Relaxed surfaces of Y2CuAl3 (P63/mmc)

Miller indices refer to the conventional cell with roughly a = 5.5 Å, c = 8.7 Å. A slab's termination, or an adsorbate's site, needn't be the most stable one. Unless it was free, the lattice is the bulk crystal's, which may come from another functional.

A (10-10) slab (18 Al, 6 Cu and 12 Y atoms), relaxed in r2SCAN:
36
Lattice="5.5418 0 0 0 8.6714 0 0 0 28.1008" pbc="T T F"
Y 0 4.817 7.593
Al 2.771 6.504 7.584
Y 0 8.19 7.593
Al 1.366 2.168 8.542
Al 4.176 2.168 8.542
Cu 2.771 0.032 9.234
Cu 2.771 4.304 9.234
Al 1.386 6.504 9.944
Al 4.156 6.504 9.944
Y 0 0.553 10.886
Al 2.771 2.168 10.892
Y 0 3.782 10.886
Al 0 6.504 12.43
Y 2.771 4.943 12.454
Y 2.771 8.064 12.454
Al 1.394 2.168 13.263
Al 4.148 2.168 13.263
Cu 0 0 14.05
Cu 0 4.336 14.05
Al 1.394 6.504 14.838
Al 4.148 6.504 14.838
Y 2.771 0.607 15.647
Y 2.771 3.728 15.647
Al 0 2.168 15.671
Y 0 4.889 17.215
Al 2.771 6.504 17.209
Y 0 8.118 17.215
Al 1.386 2.168 18.157
Al 4.156 2.168 18.157
Cu 2.771 4.367 18.867
Cu 2.771 8.64 18.867
Al 1.366 6.504 19.559
Al 4.176 6.504 19.559
Y 0 0.481 20.508
Al 2.771 2.168 20.516
Y 0 3.854 20.508

A (0001) slab (24 Al, 8 Cu and 16 Y atoms), relaxed in r2SCAN:
48
Lattice="5.5418 0 0 0 9.5988 0 0 0 32.6427" pbc="T T F"
Y 2.771 1.202 8.014
Cu 0 9.556 7.985
Y 0 6.687 8.142
Al 0 1.636 9.798
Al 1.397 4.008 9.76
Al 4.145 4.008 9.76
Al 2.771 6.396 9.852
Al 1.39 8.793 9.936
Al 4.152 8.793 9.936
Y 2.771 1.628 11.293
Y 0 6.378 11.321
Cu 0 0.018 12.04
Cu 2.771 4.782 11.981
Y 0 3.19 12.545
Y 2.771 8.011 12.612
Al 2.771 3.202 14.132
Al 1.386 5.598 14.131
Al 4.156 5.598 14.131
Al 1.382 0.805 14.159
Al 4.16 0.805 14.159
Al 0 8 14.162
Y 0 3.203 15.726
Y 2.771 7.997 15.733
Cu 0 0.009 16.343
Cu 2.771 4.79 16.3
Y 2.771 1.596 16.917
Y 0 6.401 16.91
Al 0 1.598 18.511
Al 1.389 3.995 18.484
Al 4.153 3.995 18.484
Al 2.771 6.398 18.48
Al 1.385 8.801 18.512
Al 4.157 8.801 18.512
Y 0 6.387 20.031
Y 2.771 1.609 20.098
Cu 2.771 4.782 20.602
Cu 0 0.017 20.662
Y 0 3.172 21.349
Y 2.771 8.02 21.321
Al 1.381 5.605 22.707
Al 4.161 5.605 22.707
Al 2.771 3.163 22.845
Al 0 8.002 22.791
Al 1.374 0.791 22.882
Al 4.168 0.791 22.882
Y 2.771 7.711 24.5
Y 0 3.597 24.629
Cu 2.771 4.843 24.657

A (11-22) slab (30 Al, 10 Cu and 20 Y atoms), relaxed in r2SCAN:
60
Lattice="9.5988 0 0 0 10.291 0 0 0 26.9741" pbc="T T F"
Al 1.526 5.545 7.928
Y 7.915 1.58 8.429
Y 6.505 6.77 8.394
Al 8.858 4.672 8.84
Al 4.002 4.79 8.826
Al 5.537 9.896 8.826
Al 0.729 9.88 8.874
Y 1.657 2.557 9.043
Y 3.185 7.801 9.004
Cu 0.023 7.233 9.065
Cu 4.924 2.129 9.199
Al 6.426 4.01 9.923
Al 7.993 9.11 9.945
Y 3.188 0.152 10.86
Y 1.644 5.305 10.957
Al 8.817 3.193 11.092
Cu 4.84 5.847 11.111
Al 5.619 8.346 11.087
Cu 9.53 0.67 11.179
Al 3.977 3.283 11.184
Al 0.818 8.42 11.179
Y 8.003 6.276 11.434
Y 6.408 1.102 11.453
Al 1.597 2.492 12.298
Al 3.221 7.666 12.304
Y 6.374 3.803 13.136
Y 8.012 8.937 13.197
Al 3.987 1.74 13.511
Al 8.797 1.755 13.464
Cu 0 4.322 13.487
Al 0.802 6.889 13.511
Al 5.612 6.905 13.464
Cu 4.799 9.468 13.487
Y 3.225 4.841 13.838
Y 1.586 9.999 13.777
Al 6.377 0.978 14.67
Al 8.002 6.152 14.676
Y 1.596 2.368 15.54
Y 3.191 7.543 15.521
Al 8.781 0.224 15.795
Al 5.622 5.362 15.79
Cu 0.069 7.975 15.796
Al 3.98 0.298 15.887
Cu 4.759 2.797 15.863
Al 0.782 5.451 15.882
Y 7.955 3.34 16.017
Y 6.411 8.493 16.114
Al 1.606 9.825 17.03
Al 3.173 4.635 17.051
Cu 4.675 6.515 17.775
Cu 9.576 1.411 17.909
Y 7.942 6.087 17.932
Y 6.413 0.843 17.97
Al 5.597 3.855 18.149
Al 0.741 3.972 18.134
Al 4.062 9.04 18.148
Al 8.87 9.056 18.1
Y 1.684 7.064 18.545
Y 3.094 1.874 18.58
Al 8.073 3.099 19.046

A (10-11) slab (36 Al, 12 Cu and 24 Y atoms), relaxed in r2SCAN with the first 28 atoms held:
72
Lattice="10.291 0 0 -2.9844 10.6744 0 0 0 27.9588" pbc="T T F"
Y 6.315 4.643 11.849
Y 4.822 9.98 11.849
Al 3.242 3.784 11.911
Al 1.75 9.121 11.911
Cu 0.669 3.064 12.262
Cu -0.823 8.401 12.262
Al 8.387 2.345 12.613
Al 6.894 7.682 12.613
Y 5.314 1.486 12.674
Y 3.822 6.823 12.674
Y 0.169 0.047 13.374
Y -1.323 5.384 13.374
Al 2.496 2.135 14.012
Al 1.749 4.806 14.012
Al 1.003 7.472 14.012
Al 0.257 10.143 14.012
Cu 4.322 4.086 14.361
Cu 2.83 9.423 14.361
Al 7.641 0.699 14.711
Al 6.896 3.365 14.711
Al 6.149 6.036 14.711
Al 5.403 8.703 14.711
Y -0.323 2.787 15.348
Y -1.815 8.124 15.348
Y 4.822 1.348 16.048
Y 3.33 6.685 16.048
Al 1.75 0.489 16.11
Al 0.258 5.826 16.11
Y 7.62 7.884 7.703
Al 4.77 7.085 7.843
Al 1.067 0.193 8.379
Y 6.791 4.657 8.433
Al -0.405 5.753 8.387
Y 5.239 10.21 8.42
Cu 2.157 6.348 8.542
Cu 3.477 0.99 8.616
Y 1.597 3.323 8.997
Y 0.31 8.72 9.093
Al 5.547 0.16 9.826
Al 4.778 2.755 9.82
Al 4.063 5.399 9.819
Al 3.336 8.156 9.843
Cu 5.851 7.387 10.213
Cu 7.289 2.044 10.291
Al 9.849 1.323 10.457
Al 9.118 3.987 10.459
Al 8.386 6.663 10.483
Al 7.635 9.318 10.485
Y 1.127 6.043 11.146
Y 2.596 0.751 11.159
Cu 7.968 5.128 16.486
Cu 6.48 10.421 16.488
Al 5.448 4.402 16.844
Y 0.877 8.875 16.868
Al 3.962 9.74 16.885
Y 2.331 3.528 16.982
Y 7.527 2.103 17.643
Y 6.04 7.441 17.656
Al 0.243 1.501 18.208
Al -0.51 4.179 18.21
Al -1.167 6.822 18.242
Al -1.932 9.574 18.237
Cu 2.945 0.698 18.358
Cu 1.374 6.258 18.35
Al 5.4 0.095 18.941
Al 4.655 2.753 18.885
Al 3.879 5.382 18.866
Al 3.142 8.053 18.922
Y 7.049 4.905 19.605
Y 5.613 10.138 19.629
Al 7.654 7.898 20.205
Y 0.346 8.738 20.155

A (10-12) slab (24 Al, 8 Cu and 16 Y atoms), relaxed in r2SCAN:
48
Lattice="5.5418 0 0 0 12.9356 0 0 0 27.9774" pbc="T T F"
Y 0 3.117 7.762
Al 1.424 0.327 8.169
Al 4.118 0.327 8.169
Y 2.771 10.309 8.47
Al 0 6.105 8.685
Cu 2.771 2.231 9.329
Cu 0 8.6 9.384
Al 0 11.344 9.636
Y 2.771 7.024 9.663
Al 1.396 4.285 10.245
Al 4.145 4.285 10.245
Y 0 1.483 10.702
Y 2.771 12.385 10.904
Al 1.401 9.592 11.269
Al 4.141 9.592 11.269
Y 0 6.728 11.71
Al 2.771 2.522 11.892
Cu 2.771 5.182 12.34
Cu 0 11.61 12.388
Al 2.771 7.796 12.881
Y 0 3.556 13.054
Al 1.383 0.717 13.475
Al 4.159 0.717 13.475
Y 2.771 10.831 13.912
Y 0 8.859 14.066
Al 1.388 6.037 14.503
Al 4.154 6.037 14.503
Y 2.771 3.199 14.923
Al 0 11.894 15.096
Cu 0 1.572 15.638
Cu 2.771 8.08 15.589
Al 0 4.232 16.085
Y 2.771 0.027 16.267
Al 1.37 10.098 16.708
Al 4.172 10.098 16.708
Y 0 7.305 17.073
Y 2.771 5.272 17.275
Al 1.375 2.469 17.733
Al 4.167 2.469 17.733
Al 2.771 8.346 18.342
Y 0 12.666 18.314
Cu 0 4.523 18.648
Cu 2.771 11.091 18.594
Al 2.771 0.649 19.293
Y 0 9.381 19.508
Al 1.347 6.428 19.808
Al 4.195 6.428 19.808
Y 2.771 3.637 20.215

A (20-21) slab (30 Al, 10 Cu and 20 Y atoms), relaxed in r2SCAN with the first 20 atoms held:
60
Lattice="5.5418 0 0 2.7709 17.9946 0 0 0 26.3201" pbc="T T F"
Y 5.542 6.932 11.188
Cu 2.771 2.899 11.732
Y 2.771 16.86 12.276
Al 2.771 0.382 12.697
Al 4.157 9.38 12.695
Al 6.926 9.38 12.695
Y 5.542 12.255 12.661
Cu 2.771 7.077 12.888
Y 5.542 1.9 13.115
Al 1.384 4.774 13.081
Al 4.157 4.774 13.081
Al 2.771 13.772 13.08
Y 5.542 15.289 13.501
Cu 2.771 11.256 14.045
Y 5.542 7.223 14.588
Y 2.771 2.617 14.974
Al 2.771 8.739 15.009
Al 4.157 17.737 15.008
Al 6.926 17.737 15.008
Cu 2.771 15.434 15.201
Y 2.769 0.014 7.738
Y 2.768 13.392 7.936
Al 5.539 1.556 8.02
Al 4.198 10.623 8.179
Al 6.885 10.621 8.178
Y 2.769 3.244 8.402
Al 5.541 15.024 8.403
Al 1.4 6.164 8.488
Al 4.142 6.163 8.488
Cu 5.542 8.389 8.603
Y 2.77 16.527 8.919
Cu 5.542 12.551 9.412
Y 2.772 8.472 9.948
Y 5.541 3.858 10.304
Al 1.391 1.034 10.358
Al 4.148 1.034 10.357
Al 5.543 10.083 10.469
Cu 5.54 16.72 10.549
Al 2.77 5.392 10.747
Al 4.158 14.407 10.718
Al 6.924 14.408 10.717
Y 2.769 11.561 10.834
Al 5.541 4.084 15.312
Y 5.542 10.325 15.387
Al 4.15 13.137 15.423
Al 6.934 13.137 15.423
Y 2.77 5.727 15.88
Cu 5.541 1.612 16.366
Y 5.541 15.599 16.862
Cu 5.541 5.787 17.192
Al 2.772 17.131 17.335
Al 1.392 8.013 17.377
Al 4.15 8.013 17.375
Y 2.771 10.876 17.402
Al 1.342 3.553 17.608
Al 4.201 3.554 17.61
Y 2.774 0.758 17.808
Al 5.543 12.541 17.796
Cu 5.541 9.993 18.039
Y 2.771 14.173 18.037

A (20-21) slab (60 Al, 20 Cu and 40 Y atoms), relaxed in r2SCAN:
120
Lattice="11.0837 0 0 2.7709 17.9946 0 0 0 26.8638" pbc="T T F"
Cu 11.083 4.194 8.248
Y 5.564 17.981 8.244
Y 11.06 17.983 8.244
Al 5.54 1.527 8.523
Al 11.083 1.63 8.473
Y 2.768 13.383 8.517
Y 8.31 13.372 8.521
Al 4.197 10.62 8.777
Al 6.88 10.617 8.773
Al 9.746 10.618 8.761
Al 12.429 10.617 8.761
Y 2.803 3.295 8.867
Y 8.28 3.293 8.871
Al 1.408 6.178 8.93
Al 9.676 6.178 8.928
Al 4.167 6.206 9.02
Al 6.917 6.207 9.02
Al 5.539 15.011 8.971
Al 11.084 15.012 8.967
Cu 5.541 8.415 9.19
Cu 11.086 8.4 9.15
Y 2.77 16.558 9.433
Y 8.314 16.512 9.468
Cu 5.535 12.549 9.994
Cu 11.091 12.547 9.98
Y 2.756 8.467 10.502
Y 8.33 8.468 10.498
Al 1.396 1.036 10.842
Al 9.687 1.035 10.845
Y 5.541 3.875 10.794
Al 4.153 1.03 10.858
Al 6.93 1.029 10.86
Y 11.084 3.847 10.879
Al 5.542 10.107 11.08
Al 11.085 10.099 11.062
Cu 5.537 16.726 11.077
Cu 11.086 16.724 11.079
Al 8.311 5.42 11.25
Al 2.773 5.419 11.25
Al 4.151 14.413 11.283
Al 6.924 14.401 11.291
Al 9.702 14.401 11.289
Al 12.471 14.414 11.28
Y 2.768 11.563 11.437
Y 8.313 11.557 11.436
Y 11.084 6.954 11.744
Y 5.543 6.964 11.778
Cu 2.779 2.92 12.143
Cu 8.306 2.919 12.145
Y 2.769 16.878 12.81
Y 8.315 16.863 12.824
Al 2.77 0.377 13.191
Al 8.313 0.365 13.196
Al 4.148 9.392 13.307
Al 6.936 9.393 13.306
Al 9.688 9.381 13.291
Al 12.479 9.381 13.291
Y 5.541 12.277 13.288
Y 11.085 12.281 13.269
Cu 2.771 7.077 13.433
Cu 8.312 7.077 13.431
Y 5.543 1.877 13.576
Y 11.082 1.873 13.595
Al 1.395 4.774 13.573
Al 4.148 4.762 13.557
Al 6.936 4.763 13.556
Al 9.689 4.773 13.573
Al 2.77 13.789 13.668
Al 8.314 13.777 13.673
Y 5.539 15.286 14.04
Y 11.085 15.271 14.053
Cu 2.778 11.236 14.719
Cu 8.305 11.235 14.721
Y 5.541 7.19 15.086
Y 11.083 7.2 15.12
Y 2.77 2.597 15.427
Y 8.316 2.592 15.427
Al 2.773 8.734 15.614
Al 8.311 8.735 15.613
Al 4.152 17.748 15.575
Al 6.93 17.748 15.573
Al 9.704 17.736 15.581
Al 12.468 17.735 15.583
Al 5.542 4.048 15.784
Al 11.082 4.055 15.801
Cu 2.769 15.425 15.785
Cu 8.317 15.423 15.787
Y 11.084 10.308 15.985
Al 4.153 13.125 16.003
Al 6.931 13.125 16.006
Al 9.688 13.119 16.021
Al 12.48 13.119 16.019
Y 5.543 10.28 16.07
Y 2.753 5.686 16.366
Y 8.328 5.687 16.362
Cu 5.549 1.605 16.87
Cu 11.076 1.607 16.883
Y 5.541 15.637 17.396
Y 11.084 15.591 17.431
Cu 5.542 5.74 17.674
Cu 11.081 5.754 17.714
Al 4.167 7.947 17.844
Al 6.916 7.949 17.844
Al 1.408 7.976 17.935
Al 9.676 7.976 17.934
Al 2.77 17.137 17.897
Al 8.316 17.138 17.893
Y 2.804 10.861 17.992
Y 8.281 10.86 17.996
Al 1.338 3.536 18.103
Al 4.204 3.537 18.09
Al 6.887 3.535 18.087
Al 9.738 3.537 18.102
Y 2.774 0.782 18.343
Y 8.315 0.771 18.347
Al 5.543 12.627 18.341
Al 11.085 12.524 18.391
Cu 11.084 9.96 18.615
Y 2.795 14.166 18.619
Y 8.29 14.168 18.619
